Relaxed surfaces of VCu2I5 (Cm)

Miller indices refer to the conventional cell with roughly a = 14.0 Å, b = 4.1 Å, c = 26.6 Å, beta = 92.7°. A slab's termination, or an adsorbate's site, needn't be the most stable one. Unless it was free, the lattice is the bulk crystal's, which may come from another functional.

A (201) slab (12 Cu, 30 I and 6 V atoms, net moment 15.9 μB), relaxed in r2SCAN with the first 25 atoms held:
48
Lattice="4.1249 0 0 -2.0624 27.8966 0 0 0 27.8698" pbc="T T F"
I 0 13.063 6.437
I 2.062 9.195 6.871
Cu 0 10.661 6.923
I 0 5.834 7.458
I 2.062 2.288 7.825
I 2.062 26.768 8.114
I 0 22.937 8.456
Cu 2.062 24.326 8.691
V 2.062 7.229 8.931
Cu 0 13.216 8.98
I 2.062 19.592 9.016
V 0 3.644 9.27
Cu 2.062 17.181 9.342
I 0 15.818 9.591
V 2.062 0.052 9.665
I 2.062 12.175 10.124
I 0 8.44 10.364
I 2.062 4.992 10.703
Cu 0 23.391 11.039
I 0 1.45 11.075
Cu 2.062 19.781 11.579
I 0 25.942 11.625
I 2.062 22.321 12.155
Cu 2.062 12.565 12.708
I 0 18.663 12.662
I 2.062 15.034 13.212
I 0 11.322 13.668
I 2.062 7.924 14.195
Cu 0 26.311 14.242
I 0 4.37 14.55
I 2.062 0.965 14.774
I 2.062 25.11 15.158
Cu 0 19.05 15.251
V 0 9.341 15.646
Cu 2.062 15.288 15.747
I 0 21.529 15.749
V 2.062 5.722 15.988
I 2.062 17.881 16.265
V 0 2.078 16.357
I 0 14.338 16.905
I 2.062 10.522 17.075
I 0 7.063 17.422
Cu 2.062 25.577 17.7
I 2.062 3.504 17.765
I 0 0.169 18.298
Cu 0 21.854 18.278
I 0 24.462 18.781
I 2.062 20.895 19.426

A (201) slab (12 Cu, 30 I and 6 V atoms, net moment 15.9 μB), relaxed in r2SCAN with the first 25 atoms held:
48
Lattice="4.1249 0 0 -2.0624 27.8966 0 0 0 27.8698" pbc="T T F"
I 2.062 20.913 5.95
I 0 24.478 6.581
I 0 0.193 7.057
Cu 0 21.871 7.1
I 2.062 3.522 7.622
Cu 2.062 25.601 7.655
I 0 7.062 7.983
I 2.062 10.514 8.333
I 0 14.383 8.51
V 0 2.087 9.016
I 2.062 17.913 9.097
V 2.062 5.723 9.417
I 0 21.531 9.627
Cu 2.062 15.355 9.663
V 0 9.327 9.764
Cu 0 19.049 10.14
I 2.062 25.114 10.193
I 2.062 0.96 10.58
I 0 4.371 10.853
Cu 0 26.308 11.14
I 2.062 7.923 11.215
I 0 11.321 11.721
I 2.062 15.038 12.179
Cu 2.062 12.565 12.662
I 0 18.663 12.708
I 2.062 22.349 13.405
I 0 25.905 13.713
Cu 2.062 19.75 13.851
I 0 1.41 14.301
Cu 0 23.415 14.62
I 2.062 4.882 14.824
I 2.062 11.999 15.233
I 0 8.321 15.31
V 0 27.874 15.673
I 0 15.559 15.785
Cu 2.062 16.945 16.031
V 0 3.494 16.216
Cu 2.062 23.983 16.157
Cu 0 12.979 16.412
I 2.062 19.361 16.38
V 2.062 7.048 16.688
I 2.062 26.51 17.06
I 0 22.866 17.173
I 2.062 2.084 17.614
I 0 5.605 18.111
Cu 0 10.398 18.655
I 2.062 8.941 18.812
I 0 12.829 18.948

A (201) slab with H added as an adsorbate (24 Cu, 1 H, 60 I and 12 V atoms, net moment 31.7 μB), relaxed in r2SCAN with the first 50 atoms held:
97
Lattice="8.2497 0 0 -2.0624 27.8966 0 0 0 27.8698" pbc="T T F"
I 2.062 20.913 5.95
I 6.187 20.913 5.95
I 0 24.478 6.581
I 4.125 24.478 6.581
I 0 0.193 7.057
I 4.125 0.193 7.057
Cu 0 21.871 7.1
Cu 4.125 21.871 7.1
I 2.062 3.522 7.622
I 6.187 3.522 7.622
Cu 2.062 25.601 7.655
Cu 6.187 25.601 7.655
I 0 7.062 7.983
I 4.125 7.062 7.983
I 2.062 10.514 8.333
I 6.187 10.514 8.333
I 0 14.383 8.51
I 4.125 14.383 8.51
V 0 2.087 9.016
V 4.125 2.087 9.016
I 2.062 17.913 9.097
I 6.187 17.913 9.097
V 2.062 5.723 9.417
V 6.187 5.723 9.417
I 0 21.531 9.627
I 4.125 21.531 9.627
Cu 2.062 15.355 9.663
Cu 6.187 15.355 9.663
V 0 9.327 9.764
V 4.125 9.327 9.764
Cu 0 19.049 10.14
Cu 4.125 19.049 10.14
I 2.062 25.114 10.193
I 6.187 25.114 10.193
I 2.062 0.96 10.58
I 6.187 0.96 10.58
I 0 4.371 10.853
I 4.125 4.371 10.853
Cu 0 26.308 11.14
Cu 4.125 26.308 11.14
I 2.062 7.923 11.215
I 6.187 7.923 11.215
I 0 11.321 11.721
I 4.125 11.321 11.721
I 2.062 15.038 12.179
I 6.187 15.038 12.179
Cu 2.062 12.565 12.662
Cu 6.187 12.565 12.662
I 0 18.663 12.708
I 4.125 18.663 12.708
I 2.061 22.407 13.42
I 6.189 22.409 13.42
Cu 2.061 19.838 13.717
Cu 6.189 19.841 13.71
I -0.002 25.949 13.722
I 4.123 25.95 13.721
I -0.002 1.458 14.291
I 4.122 1.458 14.291
Cu 0.001 23.48 14.649
Cu 4.125 23.478 14.644
I 2.06 4.927 14.784
I 6.185 4.926 14.784
I -0.002 8.365 15.225
I 4.123 8.362 15.224
I 2.068 12.028 15.242
I 6.179 12.027 15.242
V 2.06 0.036 15.673
V 6.185 0.038 15.671
I 0 15.564 15.726
I 4.124 15.628 15.788
Cu 2.036 16.959 15.997
Cu 6.212 16.957 15.998
V -0.002 3.555 16.191
V 4.122 3.555 16.19
Cu 2.068 24.052 16.184
Cu 6.177 24.054 16.188
Cu -0.002 12.986 16.429
Cu 4.124 13.025 16.421
I 1.918 19.415 16.368
I 6.329 19.414 16.366
H -0.004 19.456 16.391
V 2.06 7.114 16.62
V 6.185 7.114 16.62
I 2.063 26.571 17.068
I 6.183 26.572 17.069
I -0.002 22.935 17.207
I 4.123 22.895 17.191
I 2.06 2.155 17.601
I 6.185 2.156 17.601
I -0.002 5.689 18.061
I 4.122 5.688 18.062
Cu -0.003 10.503 18.581
Cu 4.122 10.501 18.588
I 2.059 9.04 18.713
I 6.185 9.04 18.712
I -0.002 12.922 18.964
I 4.123 12.922 18.959

A (201) slab with H added as an adsorbate (24 Cu, 1 H, 60 I and 12 V atoms, net moment 31.6 μB), relaxed in r2SCAN with the first 50 atoms held:
97
Lattice="8.2497 0 0 -2.0624 27.8966 0 0 0 27.8698" pbc="T T F"
I 0 13.063 6.437
I 4.125 13.063 6.437
I 2.062 9.195 6.871
I 6.187 9.195 6.871
Cu 0 10.661 6.923
Cu 4.125 10.661 6.923
I 0 5.834 7.458
I 4.125 5.834 7.458
I 2.062 2.288 7.825
I 6.187 2.288 7.825
I 2.062 26.768 8.114
I 6.187 26.768 8.114
I 0 22.937 8.456
I 4.125 22.937 8.456
Cu 2.062 24.326 8.691
Cu 6.187 24.326 8.691
V 2.062 7.229 8.931
V 6.187 7.229 8.931
Cu 0 13.216 8.98
Cu 4.125 13.216 8.98
I 2.062 19.592 9.016
I 6.187 19.592 9.016
V 0 3.644 9.27
V 4.125 3.644 9.27
Cu 2.062 17.181 9.342
Cu 6.187 17.181 9.342
I 0 15.818 9.591
I 4.125 15.818 9.591
V 2.062 0.052 9.665
V 6.187 0.052 9.665
I 2.062 12.175 10.124
I 6.187 12.175 10.124
I 0 8.44 10.364
I 4.125 8.44 10.364
I 2.062 4.992 10.703
I 6.187 4.992 10.703
Cu 0 23.391 11.039
Cu 4.125 23.391 11.039
I 0 1.45 11.075
I 4.125 1.45 11.075
Cu 2.062 19.781 11.579
Cu 6.187 19.781 11.579
I 0 25.942 11.625
I 4.125 25.942 11.625
I 2.062 22.321 12.155
I 6.187 22.321 12.155
Cu 2.062 12.565 12.708
Cu 6.187 12.565 12.708
I 0 18.663 12.662
I 4.125 18.663 12.662
I 2.067 15.032 13.221
I 6.193 15.032 13.222
I 0.003 11.327 13.672
I 4.128 11.327 13.672
I 2.075 7.936 14.2
I 6.2 7.937 14.199
Cu 0.005 26.32 14.246
Cu 4.131 26.323 14.246
I 0.017 4.386 14.553
I 4.141 4.386 14.553
I 2.079 0.975 14.786
I 6.203 0.977 14.78
Cu 0.002 18.928 15.24
I 2.069 25.13 15.185
I 6.192 25.13 15.185
Cu 4.126 19.042 15.256
V 0.012 9.351 15.651
V 4.137 9.351 15.651
I 0.005 21.482 15.651
Cu 2.071 15.263 15.759
Cu 6.185 15.265 15.759
I 4.127 21.523 15.79
V 2.079 5.736 15.993
V 6.204 5.738 15.992
I 2.079 17.851 16.294
I 6.174 17.853 16.295
V 0.016 2.097 16.361
V 4.144 2.097 16.361
I 0.003 14.316 16.911
I 4.128 14.281 16.901
I 2.074 10.531 17.081
I 6.199 10.531 17.081
I 0.016 7.076 17.427
I 4.141 7.075 17.427
H 0.024 21.507 17.372
Cu 2.111 25.615 17.717
Cu 6.151 25.615 17.718
I 2.08 3.523 17.77
I 6.205 3.527 17.767
I 0.01 0.208 18.317
I 4.154 0.208 18.317
Cu 4.128 21.897 18.316
I 4.131 24.471 18.836
I 0.007 24.608 18.892
Cu 0.003 22.064 19.045
I 2.119 20.844 19.531
I 6.131 20.859 19.552

A (201) slab with H added as an adsorbate (24 Cu, 1 H, 60 I and 12 V atoms, net moment 31.8 μB), relaxed in r2SCAN with the first 50 atoms held:
97
Lattice="8.2497 0 0 -2.0624 27.8966 0 0 0 27.8698" pbc="T T F"
I 0 13.063 6.437
I 4.125 13.063 6.437
I 2.062 9.195 6.871
I 6.187 9.195 6.871
Cu 0 10.661 6.923
Cu 4.125 10.661 6.923
I 0 5.834 7.458
I 4.125 5.834 7.458
I 2.062 2.288 7.825
I 6.187 2.288 7.825
I 2.062 26.768 8.114
I 6.187 26.768 8.114
I 0 22.937 8.456
I 4.125 22.937 8.456
Cu 2.062 24.326 8.691
Cu 6.187 24.326 8.691
V 2.062 7.229 8.931
V 6.187 7.229 8.931
Cu 0 13.216 8.98
Cu 4.125 13.216 8.98
I 2.062 19.592 9.016
I 6.187 19.592 9.016
V 0 3.644 9.27
V 4.125 3.644 9.27
Cu 2.062 17.181 9.342
Cu 6.187 17.181 9.342
I 0 15.818 9.591
I 4.125 15.818 9.591
V 2.062 0.052 9.665
V 6.187 0.052 9.665
I 2.062 12.175 10.124
I 6.187 12.175 10.124
I 0 8.44 10.364
I 4.125 8.44 10.364
I 2.062 4.992 10.703
I 6.187 4.992 10.703
Cu 0 23.391 11.039
Cu 4.125 23.391 11.039
I 0 1.45 11.075
I 4.125 1.45 11.075
Cu 2.062 19.781 11.579
Cu 6.187 19.781 11.579
I 0 25.942 11.625
I 4.125 25.942 11.625
I 2.062 22.321 12.155
I 6.187 22.321 12.155
Cu 2.062 12.565 12.708
Cu 6.187 12.565 12.708
I 0 18.663 12.662
I 4.125 18.663 12.662
I 2.063 15.033 13.212
I 6.188 15.033 13.212
I 0 11.322 13.67
I 4.125 11.322 13.669
I 2.062 7.922 14.189
I 6.187 7.921 14.19
Cu 0 26.3 14.248
Cu 4.125 26.303 14.248
I 0 4.366 14.543
I 4.125 4.366 14.543
I 2.062 0.956 14.77
I 6.187 0.959 14.771
I 2.065 25.104 15.171
I 6.185 25.104 15.171
Cu 0 19.023 15.263
Cu 4.125 19.04 15.264
V 0 9.337 15.641
V 4.125 9.337 15.641
Cu 2.064 15.264 15.748
Cu 6.186 15.264 15.748
I 0 21.511 15.768
I 4.125 21.517 15.783
V 2.063 5.719 15.98
V 6.187 5.717 15.981
V 0 2.075 16.35
V 4.125 2.075 16.35
I 2.065 17.858 16.265
I 6.185 17.858 16.265
I 0 14.321 16.91
I 4.125 14.314 16.907
I 2.062 10.517 17.072
I 6.187 10.517 17.072
I 0 7.057 17.415
I 4.125 7.057 17.415
Cu 2.054 25.57 17.711
Cu 6.196 25.57 17.711
I 2.062 3.503 17.755
I 6.187 3.501 17.758
I 0.008 0.173 18.292
I 4.117 0.173 18.292
Cu 0 21.755 18.293
Cu 4.122 21.971 18.281
I 0 24.442 18.806
I 4.125 24.509 18.84
I 2.108 20.836 19.512
I 6.138 20.828 19.508
H -0.015 21.344 19.751

A (201) slab (24 Cu, 60 I and 12 V atoms, net moment 31.6 μB), relaxed in r2SCAN with the first 50 atoms held:
96
Lattice="8.2497 0 0 -2.0624 27.8966 0 0 0 27.8698" pbc="T T F"
I 0 13.063 6.437
I 4.125 13.063 6.437
I 2.062 9.195 6.871
I 6.187 9.195 6.871
Cu 0 10.661 6.923
Cu 4.125 10.661 6.923
I 0 5.834 7.458
I 4.125 5.834 7.458
I 2.062 2.288 7.825
I 6.187 2.288 7.825
I 2.062 26.768 8.114
I 6.187 26.768 8.114
I 0 22.937 8.456
I 4.125 22.937 8.456
Cu 2.062 24.326 8.691
Cu 6.187 24.326 8.691
V 2.062 7.229 8.931
V 6.187 7.229 8.931
Cu 0 13.216 8.98
Cu 4.125 13.216 8.98
I 2.062 19.592 9.016
I 6.187 19.592 9.016
V 0 3.644 9.27
V 4.125 3.644 9.27
Cu 2.062 17.181 9.342
Cu 6.187 17.181 9.342
I 0 15.818 9.591
I 4.125 15.818 9.591
V 2.062 0.052 9.665
V 6.187 0.052 9.665
I 2.062 12.175 10.124
I 6.187 12.175 10.124
I 0 8.44 10.364
I 4.125 8.44 10.364
I 2.062 4.992 10.703
I 6.187 4.992 10.703
Cu 0 23.391 11.039
Cu 4.125 23.391 11.039
I 0 1.45 11.075
I 4.125 1.45 11.075
Cu 2.062 19.781 11.579
Cu 6.187 19.781 11.579
I 0 25.942 11.625
I 4.125 25.942 11.625
I 2.062 22.321 12.155
I 6.187 22.321 12.155
Cu 2.062 12.565 12.708
Cu 6.187 12.565 12.708
I 0 18.663 12.662
I 4.125 18.663 12.662
I 2.06 15.033 13.213
I 6.183 15.033 13.213
I -0.001 11.322 13.668
I 4.123 11.321 13.667
I 2.057 7.922 14.191
I 6.182 7.923 14.191
Cu -0.004 26.309 14.241
Cu 4.121 26.309 14.242
I -0.006 4.367 14.547
I 4.119 4.367 14.547
I 2.057 0.962 14.773
I 6.182 0.961 14.773
I 2.058 25.107 15.156
I 6.184 25.107 15.156
Cu -0.002 19.037 15.256
Cu 4.123 19.047 15.254
V -0.005 9.338 15.641
V 4.12 9.338 15.641
Cu 2.061 15.281 15.749
Cu 6.184 15.281 15.749
I -0.002 21.517 15.74
I 4.122 21.524 15.756
V 2.057 5.719 15.985
V 6.181 5.719 15.984
I 2.062 17.873 16.265
I 6.183 17.873 16.265
V -0.006 2.075 16.356
V 4.119 2.075 16.356
I -0.002 14.332 16.905
I 4.122 14.332 16.907
I 2.059 10.52 17.071
I 6.184 10.52 17.071
I -0.005 7.061 17.417
I 4.119 7.061 17.417
Cu 2.056 25.58 17.7
Cu 6.18 25.58 17.699
I 2.057 3.503 17.763
I 6.181 3.503 17.762
I -0.006 0.171 18.3
I 4.12 0.171 18.3
Cu -0.004 21.856 18.265
Cu 4.12 21.854 18.284
I -0.006 24.465 18.779
I 4.119 24.466 18.78
I 2.054 20.918 19.442
I 6.187 20.917 19.441

A (201) slab with CO added as an adsorbate (1 C, 24 Cu, 60 I, 1 O and 12 V atoms, net moment 31.6 μB), relaxed in r2SCAN with the first 50 atoms held:
98
Lattice="8.2497 0 0 -2.0624 27.8966 0 0 0 27.8698" pbc="T T F"
I 2.062 20.913 5.95
I 6.187 20.913 5.95
I 0 24.478 6.581
I 4.125 24.478 6.581
I 0 0.193 7.057
I 4.125 0.193 7.057
Cu 0 21.871 7.1
Cu 4.125 21.871 7.1
I 2.062 3.522 7.622
I 6.187 3.522 7.622
Cu 2.062 25.601 7.655
Cu 6.187 25.601 7.655
I 0 7.062 7.983
I 4.125 7.062 7.983
I 2.062 10.514 8.333
I 6.187 10.514 8.333
I 0 14.383 8.51
I 4.125 14.383 8.51
V 0 2.087 9.016
V 4.125 2.087 9.016
I 2.062 17.913 9.097
I 6.187 17.913 9.097
V 2.062 5.723 9.417
V 6.187 5.723 9.417
I 0 21.531 9.627
I 4.125 21.531 9.627
Cu 2.062 15.355 9.663
Cu 6.187 15.355 9.663
V 0 9.327 9.764
V 4.125 9.327 9.764
Cu 0 19.049 10.14
Cu 4.125 19.049 10.14
I 2.062 25.114 10.193
I 6.187 25.114 10.193
I 2.062 0.96 10.58
I 6.187 0.96 10.58
I 0 4.371 10.853
I 4.125 4.371 10.853
Cu 0 26.308 11.14
Cu 4.125 26.308 11.14
I 2.062 7.923 11.215
I 6.187 7.923 11.215
I 0 11.321 11.721
I 4.125 11.321 11.721
I 2.062 15.038 12.179
I 6.187 15.038 12.179
Cu 2.062 12.565 12.662
Cu 6.187 12.565 12.662
I 0 18.663 12.708
I 4.125 18.663 12.708
I 2.064 22.326 13.44
I 6.189 22.35 13.408
I 0.003 25.914 13.719
I 4.124 25.914 13.719
Cu 2.063 19.71 13.877
Cu 6.187 19.747 13.861
I 0.003 1.432 14.305
I 4.127 1.432 14.305
Cu -0.003 23.424 14.625
Cu 4.131 23.424 14.625
I 2.066 4.912 14.816
I 6.191 4.912 14.816
I 2.063 12.05 15.233
I 6.189 12.075 15.232
I 0.003 8.357 15.273
I 4.129 8.357 15.273
I 0.076 15.674 15.707
I 4.049 15.675 15.7
V 0.003 27.894 15.677
V 4.127 27.894 15.677
Cu 6.187 16.927 16.018
V 0.003 3.528 16.214
V 4.128 3.528 16.214
Cu 2.064 23.999 16.177
Cu 6.189 24.01 16.192
Cu 0.002 13.141 16.347
Cu 4.124 13.143 16.343
I 2.066 19.293 16.385
I 6.188 19.357 16.384
V 2.066 7.096 16.663
V 6.191 7.095 16.663
Cu 2.063 16.816 17.008
I 2.065 26.527 17.066
I 6.19 26.534 17.069
I 0.001 22.865 17.173
I 4.128 22.866 17.173
I 2.066 2.117 17.612
I 6.19 2.117 17.612
I 0.004 5.658 18.094
I 4.128 5.658 18.094
Cu 0.004 10.479 18.608
Cu 4.128 10.481 18.606
I 2.066 9.02 18.764
I 6.19 9.021 18.764
C 2.07 16.485 18.807
I 0 12.915 18.89
I 4.129 12.917 18.886
O 2.078 16.345 19.931

A (201) slab (24 Cu, 60 I and 12 V atoms, net moment 31.6 μB), relaxed in r2SCAN with the first 50 atoms held:
96
Lattice="8.2497 0 0 -2.0624 27.8966 0 0 0 27.8698" pbc="T T F"
I 2.062 20.913 5.95
I 6.187 20.913 5.95
I 0 24.478 6.581
I 4.125 24.478 6.581
I 0 0.193 7.057
I 4.125 0.193 7.057
Cu 0 21.871 7.1
Cu 4.125 21.871 7.1
I 2.062 3.522 7.622
I 6.187 3.522 7.622
Cu 2.062 25.601 7.655
Cu 6.187 25.601 7.655
I 0 7.062 7.983
I 4.125 7.062 7.983
I 2.062 10.514 8.333
I 6.187 10.514 8.333
I 0 14.383 8.51
I 4.125 14.383 8.51
V 0 2.087 9.016
V 4.125 2.087 9.016
I 2.062 17.913 9.097
I 6.187 17.913 9.097
V 2.062 5.723 9.417
V 6.187 5.723 9.417
I 0 21.531 9.627
I 4.125 21.531 9.627
Cu 2.062 15.355 9.663
Cu 6.187 15.355 9.663
V 0 9.327 9.764
V 4.125 9.327 9.764
Cu 0 19.049 10.14
Cu 4.125 19.049 10.14
I 2.062 25.114 10.193
I 6.187 25.114 10.193
I 2.062 0.96 10.58
I 6.187 0.96 10.58
I 0 4.371 10.853
I 4.125 4.371 10.853
Cu 0 26.308 11.14
Cu 4.125 26.308 11.14
I 2.062 7.923 11.215
I 6.187 7.923 11.215
I 0 11.321 11.721
I 4.125 11.321 11.721
I 2.062 15.038 12.179
I 6.187 15.038 12.179
Cu 2.062 12.565 12.662
Cu 6.187 12.565 12.662
I 0 18.663 12.708
I 4.125 18.663 12.708
I 2.062 22.345 13.408
I 6.186 22.345 13.409
I -0.002 25.933 13.721
I 4.123 25.933 13.721
Cu 2.062 19.743 13.845
Cu 6.187 19.742 13.845
I -0.003 1.485 14.53
I 4.122 1.485 14.53
Cu 0 23.425 14.606
Cu 4.123 23.425 14.606
I 2.062 11.873 15.171
I 6.186 11.873 15.171
I 2.059 4.96 15.476
I 6.183 4.96 15.476
V -0.003 27.816 15.775
V 4.122 27.816 15.775
I 0 15.37 16.07
I 4.125 15.37 16.071
Cu 2.062 16.783 16.125
Cu 6.187 16.784 16.125
Cu 2.061 23.867 16.13
Cu 6.186 23.865 16.128
I 2.063 19.219 16.345
I 6.188 19.22 16.346
Cu -0.001 12.74 16.426
Cu 4.124 12.74 16.426
I -0.004 8.352 16.453
I 4.121 8.352 16.453
V -0.004 3.381 16.667
V 4.121 3.381 16.667
I -0.001 22.75 17.149
I 4.124 22.75 17.149
I 2.06 26.372 17.076
I 6.184 26.371 17.076
V 2.058 6.839 17.685
V 6.183 6.839 17.685
I 2.059 1.833 17.897
I 6.184 1.833 17.897
I -0.004 5.212 18.84
I 4.121 5.212 18.84
Cu -0.003 9.6 18.831
Cu 4.122 9.6 18.831
I -0.001 12.109 18.865
I 4.124 12.109 18.865
I 2.06 8.481 19.967
I 6.184 8.481 19.967
